Relaxed surfaces of Ta5C10Zr6O2 (P-3m1)

Miller indices refer to the conventional cell with roughly a = 3.3 Å, c = 30.0 Å. A slab's termination, or an adsorbate's site, needn't be the most stable one. Unless it was free, the lattice is the bulk crystal's, which may come from another functional.

A (0001) slab (10 C, 2 O, 5 Ta and 6 Zr atoms), relaxed in r2SCAN:
23
Lattice="3.2396 0 0 -1.6198 2.8056 0 0 0 43.4071" pbc="T T F"
O 0 1.87 7.486
Zr 1.62 0.935 8.442
C 0 0 9.841
Ta 0 1.87 11.138
C 1.62 0.935 12.356
Zr 0 0 13.752
C 0 1.87 15.168
Ta 1.62 0.935 16.404
C 0 0 17.654
Zr 0 1.87 19.058
C 1.62 0.935 20.455
Ta 0 0 21.704
C 0 1.87 22.952
Zr 1.62 0.935 24.349
C 0 0 25.753
Ta 0 1.87 27.003
C 1.62 0.935 28.239
Zr 0 0 29.656
C 0 1.87 31.051
Ta 1.62 0.935 32.269
C 0 0 33.567
Zr 0 1.87 34.965
O 1.62 0.935 35.921
